Relaxed structures from a DFT study of an adlayer of acac on Co/Si-terminated CoSi(100)

They can include metastable forms and reference structures, such as a clean host or a free molecule. Learned potentials proposed many of the starting structures, and made any amorphous part.

A slab (C5Co48H7O2Si48), relaxed in rev-vdW-DF2 with the first 48 atoms held:
110
Lattice="12.4992 0 0 -3.1248 9.3744 0 0 0 27.5" pbc="T T F"
Co 0 2.219 6
Co 6.25 2.219 6
Co 3.125 5.344 6
Co 9.374 5.344 6
Co 0 8.469 6
Co 6.25 8.469 6
Si 0.983 0 6.055
Si 7.232 0 6.055
Si 4.107 3.125 6.055
Si 10.357 3.125 6.055
Si 0.983 6.25 6.055
Si 7.232 6.25 6.055
Si 4.687 0.58 6.874
Si 10.937 0.58 6.874
Co 2.468 1.562 6.929
Co 8.718 1.562 6.929
Si 1.562 3.704 6.874
Si 7.812 3.704 6.874
Co -0.657 4.687 6.929
Co 5.593 4.687 6.929
Si -1.562 6.829 6.874
Si 4.687 6.829 6.874
Co 2.468 7.812 6.929
Co 8.718 7.812 6.929
Co 4.687 2.468 8.21
Co 10.937 2.468 8.21
Co 1.562 5.593 8.21
Co 7.812 5.593 8.21
Co -1.562 8.718 8.21
Co 4.687 8.718 8.21
Si 0.58 1.562 8.264
Si 6.829 1.562 8.264
Si 3.704 4.687 8.264
Si 9.954 4.687 8.264
Si 0.58 7.812 8.264
Si 6.829 7.812 8.264
Co 5.344 0 9.138
Co 11.594 0 9.138
Si 3.125 0.983 9.084
Si 9.374 0.983 9.084
Co 2.219 3.125 9.138
Co 8.469 3.125 9.138
Si 0 4.107 9.084
Si 6.25 4.107 9.084
Co -0.906 6.25 9.138
Co 5.344 6.25 9.138
Si 3.125 7.232 9.084
Si 9.374 7.232 9.084
Co 0.007 2.215 10.425
Co 6.264 2.212 10.416
Co 9.388 5.343 10.422
Co 3.146 5.361 10.427
Co 0.011 8.473 10.426
Co 6.263 8.463 10.422
Si 0.982 0.002 10.495
Si 4.105 3.121 10.482
Si 10.355 3.122 10.497
Si 7.236 6.246 10.494
Si 0.99 6.262 10.493
Si 4.104 9.363 10.508
Si 4.696 0.568 11.314
Si 10.939 0.569 11.306
Co 2.47 1.544 11.312
Co 8.73 1.522 11.313
Si 1.563 3.708 11.287
Si 7.825 3.683 11.297
Co 5.613 4.644 11.3
Co -0.65 4.67 11.302
Si -1.559 6.826 11.302
Si 4.713 6.812 11.299
Co 8.738 7.787 11.312
Co 2.491 7.8 11.387
Co 4.706 2.465 12.577
Co 10.977 2.488 12.617
Co 1.621 5.62 12.583
Co 7.876 5.6 12.604
Co 4.731 8.697 12.626
Co -1.514 8.759 12.62
Si 0.603 1.552 12.842
Si 0.596 7.82 12.781
Si 6.869 7.793 12.848
Si 6.842 1.507 12.859
Si 3.74 4.682 12.852
Si 9.994 4.667 12.87
Co 2.198 3.105 13.366
Co 8.46 3.056 13.396
Si 6.353 4.02 13.434
Si 0.095 4.092 13.442
Co -0.904 6.212 13.407
Co 5.407 6.16 13.37
Co 8.463 9.323 13.413
Si 9.459 0.931 13.472
Si 9.481 7.201 13.468
Co 2.16 9.318 13.521
Si 3.173 0.968 13.567
Si 3.31 7.126 13.611
O 2.811 7.186 15.249
C 1.812 8.175 15.246
H 0.229 6.69 15.324
O 3.212 1.201 15.368
C 5.362 0.147 15.606
C 4.458 1.202 15.835
H 4.781 3.294 15.898
C 0.547 7.612 15.856
H -0.285 8.322 15.886
H 6.38 0.271 15.986
C 4.841 2.427 16.583
H 0.801 7.299 16.884
H 5.85 2.363 17.009
H 4.105 2.614 17.381

A slab (C5Co48H7O2Si48), relaxed in rev-vdW-DF2 with the first 48 atoms held:
110
Lattice="12.4992 0 0 -3.1248 9.3744 0 0 0 27.5" pbc="T T F"
Co 0 2.219 6
Co 6.25 2.219 6
Co 3.125 5.344 6
Co 9.374 5.344 6
Co 0 8.469 6
Co 6.25 8.469 6
Si 0.983 0 6.055
Si 7.232 0 6.055
Si 4.107 3.125 6.055
Si 10.357 3.125 6.055
Si 0.983 6.25 6.055
Si 7.232 6.25 6.055
Si 4.687 0.58 6.874
Si 10.937 0.58 6.874
Co 2.468 1.562 6.929
Co 8.718 1.562 6.929
Si 1.562 3.704 6.874
Si 7.812 3.704 6.874
Co -0.657 4.687 6.929
Co 5.593 4.687 6.929
Si -1.562 6.829 6.874
Si 4.687 6.829 6.874
Co 2.468 7.812 6.929
Co 8.718 7.812 6.929
Co 4.687 2.468 8.21
Co 10.937 2.468 8.21
Co 1.562 5.593 8.21
Co 7.812 5.593 8.21
Co -1.562 8.718 8.21
Co 4.687 8.718 8.21
Si 0.58 1.562 8.264
Si 6.829 1.562 8.264
Si 3.704 4.687 8.264
Si 9.954 4.687 8.264
Si 0.58 7.812 8.264
Si 6.829 7.812 8.264
Co 5.344 0 9.138
Co 11.594 0 9.138
Si 3.125 0.983 9.084
Si 9.374 0.983 9.084
Co 2.219 3.125 9.138
Co 8.469 3.125 9.138
Si 0 4.107 9.084
Si 6.25 4.107 9.084
Co -0.906 6.25 9.138
Co 5.344 6.25 9.138
Si 3.125 7.232 9.084
Si 9.374 7.232 9.084
Co 0.008 2.212 10.414
Co 6.254 2.214 10.419
Co 3.142 5.34 10.425
Co 9.393 5.367 10.43
Co -0.008 8.465 10.437
Co 6.268 8.466 10.428
Si 4.098 3.114 10.504
Si 10.355 3.133 10.466
Si 0.987 6.249 10.487
Si 7.233 6.262 10.492
Si -2.149 9.348 10.544
Si 4.112 9.371 10.49
Si 4.701 0.564 11.288
Si 10.944 0.576 11.305
Co 8.726 1.541 11.3
Si 1.577 3.706 11.282
Si 7.811 3.685 11.294
Co -0.638 4.664 11.287
Co 5.598 4.656 11.308
Si -1.539 6.836 11.313
Si 4.704 6.82 11.299
Co 2.492 7.781 11.294
Co 2.484 1.493 11.388
Co 8.741 7.794 11.395
Co 4.722 2.469 12.619
Co 10.951 2.528 12.571
Co 1.628 5.644 12.603
Co 7.836 5.574 12.573
Co 4.752 8.748 12.61
Si 0.551 1.604 12.721
Si 6.859 1.552 12.844
Si 9.98 4.665 12.832
Si 0.621 7.806 12.819
Si 6.868 7.826 12.847
Co -1.558 8.669 12.822
Si 3.745 4.671 12.875
Co 2.184 3.115 13.345
Co 8.455 3.071 13.414
Si 0.104 4.07 13.433
Co -0.871 6.16 13.386
Co 5.356 6.208 13.393
Co 2.255 9.31 13.373
Co 11.596 0.017 13.496
Si 9.479 0.976 13.455
Si 6.326 4.058 13.46
Si 9.447 7.003 13.531
Si 3.243 7.193 13.454
Si 3.288 0.924 13.558
C -1.475 9.106 14.949
O 2.476 0.899 15.063
O 8.975 7.116 15.17
C 0.235 0.061 15.269
C 8.605 8.447 15.395
H -1.213 7 15.604
H 0.269 8.018 15.622
H 0.071 1.041 15.731
C -0.815 8.013 15.796
H 6.561 8.036 15.962
C 7.445 8.571 16.341
H 10.307 0.249 16.513
H -0.99 8.233 16.866
H 7.724 8.113 17.306

A slab (C5Co48H7O2Si48), relaxed in rev-vdW-DF2 with the first 48 atoms held:
110
Lattice="12.4992 0 0 -3.1248 9.3744 0 0 0 27.5" pbc="T T F"
Co 0 2.219 6
Co 6.25 2.219 6
Co 3.125 5.344 6
Co 9.374 5.344 6
Co 0 8.469 6
Co 6.25 8.469 6
Si 0.983 0 6.055
Si 7.232 0 6.055
Si 4.107 3.125 6.055
Si 10.357 3.125 6.055
Si 0.983 6.25 6.055
Si 7.232 6.25 6.055
Si 4.687 0.58 6.874
Si 10.937 0.58 6.874
Co 2.468 1.562 6.929
Co 8.718 1.562 6.929
Si 1.562 3.704 6.874
Si 7.812 3.704 6.874
Co -0.657 4.687 6.929
Co 5.593 4.687 6.929
Si -1.562 6.829 6.874
Si 4.687 6.829 6.874
Co 2.468 7.812 6.929
Co 8.718 7.812 6.929
Co 4.687 2.468 8.21
Co 10.937 2.468 8.21
Co 1.562 5.593 8.21
Co 7.812 5.593 8.21
Co -1.562 8.718 8.21
Co 4.687 8.718 8.21
Si 0.58 1.562 8.264
Si 6.829 1.562 8.264
Si 3.704 4.687 8.264
Si 9.954 4.687 8.264
Si 0.58 7.812 8.264
Si 6.829 7.812 8.264
Co 5.344 0 9.138
Co 11.594 0 9.138
Si 3.125 0.983 9.084
Si 9.374 0.983 9.084
Co 2.219 3.125 9.138
Co 8.469 3.125 9.138
Si 0 4.107 9.084
Si 6.25 4.107 9.084
Co -0.906 6.25 9.138
Co 5.344 6.25 9.138
Si 3.125 7.232 9.084
Si 9.374 7.232 9.084
Co 0.007 2.215 10.425
Co 6.264 2.212 10.416
Co 9.388 5.343 10.422
Co 3.146 5.361 10.427
Co 0.011 8.473 10.426
Co 6.263 8.463 10.422
Si 0.982 0.002 10.495
Si 4.105 3.121 10.482
Si 10.355 3.122 10.497
Si 7.236 6.246 10.494
Si 0.99 6.262 10.493
Si 4.104 9.363 10.508
Si 4.696 0.568 11.314
Si 10.939 0.569 11.306
Co 2.47 1.544 11.312
Co 8.73 1.523 11.313
Si 1.563 3.708 11.287
Si 7.825 3.683 11.297
Co 5.613 4.644 11.3
Co -0.65 4.67 11.302
Si -1.559 6.826 11.302
Si 4.713 6.812 11.299
Co 8.738 7.787 11.312
Co 2.491 7.8 11.387
Co 4.706 2.465 12.577
Co 10.977 2.488 12.617
Co 1.621 5.621 12.583
Co 7.875 5.6 12.604
Co 4.731 8.697 12.626
Co -1.514 8.759 12.62
Si 0.603 1.552 12.842
Si 0.596 7.82 12.781
Si 6.869 7.793 12.848
Si 6.842 1.507 12.859
Si 3.74 4.683 12.852
Si 9.994 4.667 12.869
Co 2.198 3.105 13.366
Co 8.46 3.056 13.396
Si 6.353 4.02 13.435
Si 0.095 4.092 13.442
Co -0.904 6.212 13.407
Co 5.407 6.16 13.37
Co 8.463 9.323 13.413
Si 9.459 0.931 13.472
Si 9.481 7.201 13.468
Co 2.159 9.318 13.521
Si 3.173 0.968 13.566
Si 3.31 7.126 13.611
O 2.81 7.188 15.249
C 1.812 8.177 15.245
H 0.229 6.692 15.325
O 3.211 1.203 15.367
C 5.361 0.149 15.605
C 4.456 1.204 15.837
H 4.799 3.291 15.896
C 0.546 7.614 15.856
H -0.286 8.324 15.885
H 6.379 0.273 15.987
C 4.838 2.427 16.586
H 0.801 7.302 16.884
H 5.838 2.355 17.03
H 4.089 2.626 17.369

A slab (C5Co48H7O2Si48), relaxed in rev-vdW-DF2 with the first 48 atoms held:
110
Lattice="12.4992 0 0 -3.1248 9.3744 0 0 0 27.5" pbc="T T F"
Co 0 2.219 6
Co 6.25 2.219 6
Co 3.125 5.344 6
Co 9.374 5.344 6
Co 0 8.469 6
Co 6.25 8.469 6
Si 0.983 0 6.055
Si 7.232 0 6.055
Si 4.107 3.125 6.055
Si 10.357 3.125 6.055
Si 0.983 6.25 6.055
Si 7.232 6.25 6.055
Si 4.687 0.58 6.874
Si 10.937 0.58 6.874
Co 2.468 1.562 6.929
Co 8.718 1.562 6.929
Si 1.562 3.704 6.874
Si 7.812 3.704 6.874
Co -0.657 4.687 6.929
Co 5.593 4.687 6.929
Si -1.562 6.829 6.874
Si 4.687 6.829 6.874
Co 2.468 7.812 6.929
Co 8.718 7.812 6.929
Co 4.687 2.468 8.21
Co 10.937 2.468 8.21
Co 1.562 5.593 8.21
Co 7.812 5.593 8.21
Co -1.562 8.718 8.21
Co 4.687 8.718 8.21
Si 0.58 1.562 8.264
Si 6.829 1.562 8.264
Si 3.704 4.687 8.264
Si 9.954 4.687 8.264
Si 0.58 7.812 8.264
Si 6.829 7.812 8.264
Co 5.344 0 9.138
Co 11.594 0 9.138
Si 3.125 0.983 9.084
Si 9.374 0.983 9.084
Co 2.219 3.125 9.138
Co 8.469 3.125 9.138
Si 0 4.107 9.084
Si 6.25 4.107 9.084
Co -0.906 6.25 9.138
Co 5.344 6.25 9.138
Si 3.125 7.232 9.084
Si 9.374 7.232 9.084
Co 0.016 2.223 10.43
Co 6.262 2.217 10.423
Co 3.142 5.338 10.419
Co 9.39 5.354 10.417
Co 0.009 8.461 10.425
Co 6.262 8.47 10.428
Si 7.232 0.001 10.498
Si 4.11 3.12 10.495
Si 10.362 3.13 10.495
Si 0.98 6.244 10.492
Si 7.234 6.259 10.493
Si -2.144 9.36 10.495
Si 4.699 0.561 11.297
Si 10.94 0.589 11.294
Co 2.487 1.516 11.309
Co 8.732 1.55 11.306
Si 1.577 3.681 11.3
Si 7.813 3.703 11.297
Co -0.639 4.667 11.329
Co 5.611 4.662 11.308
Si -1.549 6.805 11.346
Si 4.694 6.821 11.301
Co 2.479 7.779 11.304
Co 8.726 7.796 11.324
Co 4.749 2.473 12.607
Co 11.003 2.518 12.62
Co 1.599 5.574 12.592
Co 7.874 5.631 12.594
Co -1.544 8.707 12.612
Co 4.732 8.739 12.614
Si 0.617 1.56 12.849
Si 3.739 4.67 12.845
Si 9.986 4.697 12.784
Si 6.87 1.542 12.873
Si 0.587 7.756 12.852
Si 6.862 7.808 12.86
Co 11.567 0.006 13.384
Si 3.228 0.892 13.45
Co 2.279 3.036 13.372
Co 8.464 3.096 13.404
Co 5.341 6.2 13.404
Co 2.209 9.303 13.394
Si 9.464 0.977 13.453
Si 6.357 4.086 13.46
Co -0.874 6.092 13.526
Si 3.21 7.179 13.452
Si 0.148 4.004 13.608
Si 9.424 7.267 13.607
C 10.482 5.836 15.269
O 9.51 6.857 15.269
O 0.35 4.07 15.415
H 8.976 4.278 15.365
C -0.663 6.248 15.606
H 10.598 3.748 15.936
C 9.898 4.588 15.895
C 0.376 5.327 15.85
H 2.488 5.513 15.999
H -0.518 7.272 15.962
C 1.593 5.695 16.62
H 9.588 4.862 16.919
H 1.578 6.739 16.955
H 1.679 5.028 17.494

A slab (C5Co48H7O2Si48), relaxed in rev-vdW-DF2 with the first 48 atoms held:
110
Lattice="12.4992 0 0 -3.1248 9.3744 0 0 0 27.5" pbc="T T F"
Co 0 2.219 6
Co 6.25 2.219 6
Co 3.125 5.344 6
Co 9.374 5.344 6
Co 0 8.469 6
Co 6.25 8.469 6
Si 0.983 0 6.055
Si 7.232 0 6.055
Si 4.107 3.125 6.055
Si 10.357 3.125 6.055
Si 0.983 6.25 6.055
Si 7.232 6.25 6.055
Si 4.687 0.58 6.874
Si 10.937 0.58 6.874
Co 2.468 1.562 6.929
Co 8.718 1.562 6.929
Si 1.562 3.704 6.874
Si 7.812 3.704 6.874
Co -0.657 4.687 6.929
Co 5.593 4.687 6.929
Si -1.562 6.829 6.874
Si 4.687 6.829 6.874
Co 2.468 7.812 6.929
Co 8.718 7.812 6.929
Co 4.687 2.468 8.21
Co 10.937 2.468 8.21
Co 1.562 5.593 8.21
Co 7.812 5.593 8.21
Co -1.562 8.718 8.21
Co 4.687 8.718 8.21
Si 0.58 1.562 8.264
Si 6.829 1.562 8.264
Si 3.704 4.687 8.264
Si 9.954 4.687 8.264
Si 0.58 7.812 8.264
Si 6.829 7.812 8.264
Co 5.344 0 9.138
Co 11.594 0 9.138
Si 3.125 0.983 9.084
Si 9.374 0.983 9.084
Co 2.219 3.125 9.138
Co 8.469 3.125 9.138
Si 0 4.107 9.084
Si 6.25 4.107 9.084
Co -0.906 6.25 9.138
Co 5.344 6.25 9.138
Si 3.125 7.232 9.084
Si 9.374 7.232 9.084
Co 0.018 2.216 10.427
Co 6.238 2.212 10.435
Co 3.133 5.346 10.43
Co 9.38 5.338 10.417
Co 0.022 8.483 10.42
Co 6.265 8.461 10.422
Si 0.984 0.004 10.482
Si 4.101 3.106 10.531
Si 10.363 3.123 10.485
Si 7.224 6.234 10.506
Si 0.985 6.268 10.489
Si 4.108 9.372 10.481
Si 4.698 0.587 11.346
Si 10.955 0.56 11.298
Co 2.485 1.542 11.333
Co 8.751 1.523 11.286
Si 1.561 3.708 11.301
Si 7.822 3.688 11.284
Co -0.646 4.665 11.298
Si -1.557 6.808 11.288
Si 4.693 6.821 11.296
Co 2.474 7.831 11.338
Co 8.729 7.775 11.307
Co 5.613 4.62 11.369
Co 11 2.486 12.597
Co 1.596 5.648 12.605
Co 7.855 5.582 12.625
Co -1.536 8.706 12.569
Co 4.75 8.75 12.592
Si 6.882 1.544 12.766
Si 0.602 1.553 12.847
Co 4.68 2.43 12.798
Si 3.702 4.715 12.765
Si 0.626 7.814 12.848
Si 9.998 4.675 12.867
Si 6.871 7.781 12.855
Co 8.525 3.042 13.343
Si 9.489 0.926 13.448
Co 2.187 3.106 13.397
Co -0.905 6.209 13.396
Co 5.324 6.22 13.361
Co 8.475 9.31 13.402
Si 3.045 0.855 13.52
Si 0.091 4.098 13.454
Si 3.225 7.233 13.489
Si 9.462 7.169 13.457
Co 2.251 9.336 13.545
Si 6.417 4.041 13.568
C 4.899 2.626 14.911
O 5.957 3.567 15.136
O 3.079 0.505 15.199
C 5.347 1.236 15.262
H 2.675 2.85 15.29
C 4.422 0.183 15.441
H 3.731 4.28 15.642
H 6.342 1.159 15.713
C 3.68 3.184 15.661
H 0.958 7.528 16.087
C 1.466 8.441 16.43
H 2.527 8.221 16.605
H 3.687 2.85 16.716
H 1.002 8.743 17.386

A slab (C10Co48H14O4Si48), relaxed in rev-vdW-DF2 with the first 48 atoms held:
124
Lattice="12.4992 0 0 -3.1248 9.3744 0 0 0 27.5" pbc="T T F"
Co 0 2.219 6
Co 6.25 2.219 6
Co 3.125 5.344 6
Co 9.374 5.344 6
Co 0 8.469 6
Co 6.25 8.469 6
Si 0.983 0 6.055
Si 7.232 0 6.055
Si 4.107 3.125 6.055
Si 10.357 3.125 6.055
Si 0.983 6.25 6.055
Si 7.232 6.25 6.055
Si 4.687 0.58 6.874
Si 10.937 0.58 6.874
Co 2.468 1.562 6.929
Co 8.718 1.562 6.929
Si 1.562 3.704 6.874
Si 7.812 3.704 6.874
Co -0.657 4.687 6.929
Co 5.593 4.687 6.929
Si -1.562 6.829 6.874
Si 4.687 6.829 6.874
Co 2.468 7.812 6.929
Co 8.718 7.812 6.929
Co 4.687 2.468 8.21
Co 10.937 2.468 8.21
Co 1.562 5.593 8.21
Co 7.812 5.593 8.21
Co -1.562 8.718 8.21
Co 4.687 8.718 8.21
Si 0.58 1.562 8.264
Si 6.829 1.562 8.264
Si 3.704 4.687 8.264
Si 9.954 4.687 8.264
Si 0.58 7.812 8.264
Si 6.829 7.812 8.264
Co 5.344 0 9.138
Co 11.594 0 9.138
Si 3.125 0.983 9.084
Si 9.374 0.983 9.084
Co 2.219 3.125 9.138
Co 8.469 3.125 9.138
Si 0 4.107 9.084
Si 6.25 4.107 9.084
Co -0.906 6.25 9.138
Co 5.344 6.25 9.138
Si 3.125 7.232 9.084
Si 9.374 7.232 9.084
Co 0.009 2.211 10.414
Co 6.259 2.211 10.414
Co 3.148 5.364 10.421
Co 9.397 5.364 10.421
Co 0.014 8.47 10.422
Co 6.264 8.47 10.422
Si 4.102 3.118 10.488
Si 10.352 3.118 10.488
Si 0.994 6.26 10.495
Si 7.243 6.26 10.495
Si -2.147 9.368 10.507
Si 4.103 9.368 10.507
Si 4.69 0.566 11.318
Si 10.94 0.566 11.318
Co 2.466 1.53 11.311
Co 8.716 1.53 11.311
Si 1.568 3.696 11.279
Si 7.818 3.696 11.28
Co -0.648 4.653 11.291
Co 5.601 4.653 11.291
Si -1.541 6.816 11.299
Si 4.709 6.816 11.299
Co 2.492 7.801 11.395
Co 8.742 7.801 11.395
Co 4.7 2.459 12.585
Co 10.95 2.459 12.585
Co 1.636 5.601 12.574
Co 7.886 5.602 12.575
Co -1.523 8.715 12.624
Co 4.727 8.715 12.624
Si 0.6 7.822 12.787
Si 6.85 7.822 12.787
Si 0.585 1.511 12.856
Si 6.835 1.51 12.856
Si 3.749 4.676 12.883
Si 9.999 4.676 12.883
Co 2.193 3.083 13.353
Co 8.443 3.083 13.353
Si 0.099 4.038 13.409
Si 6.349 4.038 13.409
Co -0.833 6.172 13.373
Co 5.417 6.172 13.373
Co 2.156 9.316 13.533
Co 8.405 9.316 13.533
Si 3.148 0.947 13.572
Si 9.397 0.947 13.571
Si 3.322 7.128 13.613
Si 9.572 7.129 13.613
C 1.812 8.155 15.248
C 8.062 8.157 15.248
H 0.25 6.646 15.307
H 6.504 6.645 15.31
O 2.821 7.175 15.253
O 9.071 7.177 15.253
O 3.188 1.163 15.382
O 9.437 1.164 15.382
C 5.349 0.124 15.622
C 11.599 0.127 15.622
C 4.444 1.182 15.83
C 10.692 1.184 15.831
H 4.727 3.281 15.842
H 10.977 3.283 15.844
C 0.545 7.573 15.844
C 6.795 7.575 15.844
H -0.3 8.268 15.861
H 5.949 8.268 15.857
H 0.119 0.263 15.996
H 6.369 0.259 15.996
C 4.833 2.429 16.54
C 11.08 2.43 16.541
H -0.395 2.393 16.93
H 5.859 2.392 16.925
H 0.789 7.264 16.876
H 7.039 7.271 16.878
H 4.127 2.617 17.365
H 10.372 2.619 17.364

A slab (C10Co48H14O4Si48), relaxed in rev-vdW-DF2 with the first 48 atoms held:
124
Lattice="12.4992 0 0 -3.1248 9.3744 0 0 0 27.5" pbc="T T F"
Co 0 2.219 6
Co 6.25 2.219 6
Co 3.125 5.344 6
Co 9.374 5.344 6
Co 0 8.469 6
Co 6.25 8.469 6
Si 0.983 0 6.055
Si 7.232 0 6.055
Si 4.107 3.125 6.055
Si 10.357 3.125 6.055
Si 0.983 6.25 6.055
Si 7.232 6.25 6.055
Si 4.687 0.58 6.874
Si 10.937 0.58 6.874
Co 2.468 1.562 6.929
Co 8.718 1.562 6.929
Si 1.562 3.704 6.874
Si 7.812 3.704 6.874
Co -0.657 4.687 6.929
Co 5.593 4.687 6.929
Si -1.562 6.829 6.874
Si 4.687 6.829 6.874
Co 2.468 7.812 6.929
Co 8.718 7.812 6.929
Co 4.687 2.468 8.21
Co 10.937 2.468 8.21
Co 1.562 5.593 8.21
Co 7.812 5.593 8.21
Co -1.562 8.718 8.21
Co 4.687 8.718 8.21
Si 0.58 1.562 8.264
Si 6.829 1.562 8.264
Si 3.704 4.687 8.264
Si 9.954 4.687 8.264
Si 0.58 7.812 8.264
Si 6.829 7.812 8.264
Co 5.344 0 9.138
Co 11.594 0 9.138
Si 3.125 0.983 9.084
Si 9.374 0.983 9.084
Co 2.219 3.125 9.138
Co 8.469 3.125 9.138
Si 0 4.107 9.084
Si 6.25 4.107 9.084
Co -0.906 6.25 9.138
Co 5.344 6.25 9.138
Si 3.125 7.232 9.084
Si 9.374 7.232 9.084
Co 0.008 2.204 10.424
Co 6.261 2.226 10.42
Co 9.401 5.347 10.414
Co 3.146 5.36 10.429
Co 0.013 8.472 10.428
Co 6.263 8.466 10.414
Si 0.985 0.006 10.495
Si 7.224 0.002 10.484
Si 4.103 3.13 10.495
Si 10.357 3.103 10.506
Si 7.243 6.245 10.471
Si 0.993 6.253 10.498
Si 4.692 0.573 11.318
Si 10.951 0.55 11.328
Co 2.465 1.536 11.324
Co 8.725 1.522 11.308
Si 1.56 3.696 11.289
Si 7.829 3.689 11.285
Co -0.645 4.651 11.3
Co 5.602 4.684 11.334
Si -1.535 6.817 11.289
Si 4.706 6.804 11.321
Co 8.743 7.803 11.318
Co 2.478 7.801 11.389
Co 10.944 2.397 12.625
Co 4.695 2.47 12.591
Co 1.631 5.608 12.593
Co 7.887 5.608 12.561
Co -1.519 8.745 12.622
Co 4.699 8.711 12.567
Si 6.825 7.824 12.702
Si 0.596 7.817 12.795
Si 0.57 1.488 12.891
Si 6.832 1.517 12.854
Si 10.012 4.626 12.88
Si 3.754 4.688 12.891
Co 2.184 3.092 13.363
Co 8.449 3.068 13.361
Si 6.359 4.026 13.428
Si 0.083 4.051 13.431
Co -0.886 6.186 13.391
Si 9.514 7.119 13.41
Co 5.447 6.174 13.505
Co 2.162 9.318 13.525
Si 9.354 0.897 13.594
Si 3.165 0.961 13.572
Si 3.307 7.148 13.614
Co 8.435 9.188 13.626
O 6.117 7.031 15.23
O 9.391 0.643 15.296
H 0.241 6.692 15.347
O 2.819 7.187 15.255
C 1.825 8.175 15.261
C 10.761 0.358 15.438
O 3.218 1.189 15.38
C 5.378 0.147 15.611
C 8.079 8.368 15.601
H 8.352 5.336 15.728
C 7.259 7.165 15.742
C 4.475 1.205 15.826
H 11.304 2.418 15.754
H 4.771 3.304 15.856
C 0.562 7.612 15.879
H -0.268 8.324 15.912
H 6.404 0.274 15.972
H 9.042 8.29 16.117
H 0.076 1.254 16.237
C 11.491 1.434 16.206
C 4.866 2.444 16.546
C 7.865 5.997 16.473
H 5.889 2.394 16.938
H 0.825 7.301 16.906
H 7.068 5.412 16.951
H 11.101 1.453 17.24
H 8.62 6.297 17.212
H 4.156 2.629 17.369

A slab (C10Co48H14O4Si48), relaxed in rev-vdW-DF2 with the first 48 atoms held:
124
Lattice="12.4992 0 0 -3.1248 9.3744 0 0 0 27.5" pbc="T T F"
Co 0 2.219 6
Co 6.25 2.219 6
Co 3.125 5.344 6
Co 9.374 5.344 6
Co 0 8.469 6
Co 6.25 8.469 6
Si 0.983 0 6.055
Si 7.232 0 6.055
Si 4.107 3.125 6.055
Si 10.357 3.125 6.055
Si 0.983 6.25 6.055
Si 7.232 6.25 6.055
Si 4.687 0.58 6.874
Si 10.937 0.58 6.874
Co 2.468 1.562 6.929
Co 8.718 1.562 6.929
Si 1.562 3.704 6.874
Si 7.812 3.704 6.874
Co -0.657 4.687 6.929
Co 5.593 4.687 6.929
Si -1.562 6.829 6.874
Si 4.687 6.829 6.874
Co 2.468 7.812 6.929
Co 8.718 7.812 6.929
Co 4.687 2.468 8.21
Co 10.937 2.468 8.21
Co 1.562 5.593 8.21
Co 7.812 5.593 8.21
Co -1.562 8.718 8.21
Co 4.687 8.718 8.21
Si 0.58 1.562 8.264
Si 6.829 1.562 8.264
Si 3.704 4.687 8.264
Si 9.954 4.687 8.264
Si 0.58 7.812 8.264
Si 6.829 7.812 8.264
Co 5.344 0 9.138
Co 11.594 0 9.138
Si 3.125 0.983 9.084
Si 9.374 0.983 9.084
Co 2.219 3.125 9.138
Co 8.469 3.125 9.138
Si 0 4.107 9.084
Si 6.25 4.107 9.084
Co -0.906 6.25 9.138
Co 5.344 6.25 9.138
Si 3.125 7.232 9.084
Si 9.374 7.232 9.084
Co 0.006 2.208 10.416
Co 6.253 2.219 10.411
Co 3.136 5.339 10.419
Co 9.394 5.361 10.42
Co -0.01 8.465 10.435
Co 6.282 8.489 10.428
Si 7.247 0.007 10.486
Si 4.097 3.119 10.499
Si 10.348 3.122 10.49
Si 0.982 6.244 10.489
Si 7.234 6.258 10.482
Si -2.147 9.345 10.544
Si 4.697 0.568 11.282
Si 10.968 0.563 11.317
Si 1.568 3.702 11.283
Si 7.813 3.681 11.306
Co -0.647 4.651 11.297
Co 5.584 4.665 11.3
Si -1.543 6.814 11.317
Si 4.699 6.83 11.278
Co 2.486 7.787 11.281
Co 2.487 1.494 11.386
Co 8.737 1.545 11.379
Co 8.746 7.778 11.38
Co 7.811 5.56 12.544
Co 4.724 2.491 12.608
Co 10.943 2.483 12.601
Co 1.623 5.638 12.604
Co 4.769 8.739 12.573
Si 0.557 1.594 12.734
Si 6.84 1.571 12.756
Si 0.638 7.798 12.819
Co -1.525 8.649 12.799
Si 9.952 4.624 12.882
Si 3.741 4.677 12.868
Si 6.881 7.827 12.873
Co 2.187 3.113 13.343
Co 5.342 6.236 13.345
Si 0.09 4.055 13.443
Co -0.875 6.144 13.39
Si 3.243 7.206 13.423
Co 2.272 9.318 13.362
Si 3.314 0.94 13.549
Co 8.368 3.058 13.515
Si 6.279 4.088 13.548
Si 9.434 6.974 13.52
Co 8.557 9.309 13.481
Si 9.589 0.899 13.621
C -1.403 9.052 14.921
O 2.545 0.843 15.071
O 8.989 0.972 15.226
C 7.981 1.94 15.186
O 9.041 7.069 15.192
C 0.316 0.012 15.258
H 6.448 0.404 15.279
O 6.244 4.331 15.398
C 8.694 8.403 15.441
H -1.099 6.912 15.468
C 8.388 3.304 15.553
H 0.345 7.976 15.604
H 0.165 0.992 15.724
C -0.745 7.931 15.735
C 6.72 1.351 15.795
H 5.854 2.02 15.791
H 9.376 3.407 16.016
C 7.383 4.21 16.008
H 6.707 8.014 16.209
C 7.64 8.52 16.5
H 10.539 0.192 16.727
H 6.965 1.069 16.835
H -0.971 8.072 16.809
H 8.475 5.688 17.04
C 7.601 5.04 17.221
H 6.725 5.662 17.435
H 8.027 8.033 17.413
H 7.836 4.399 18.086
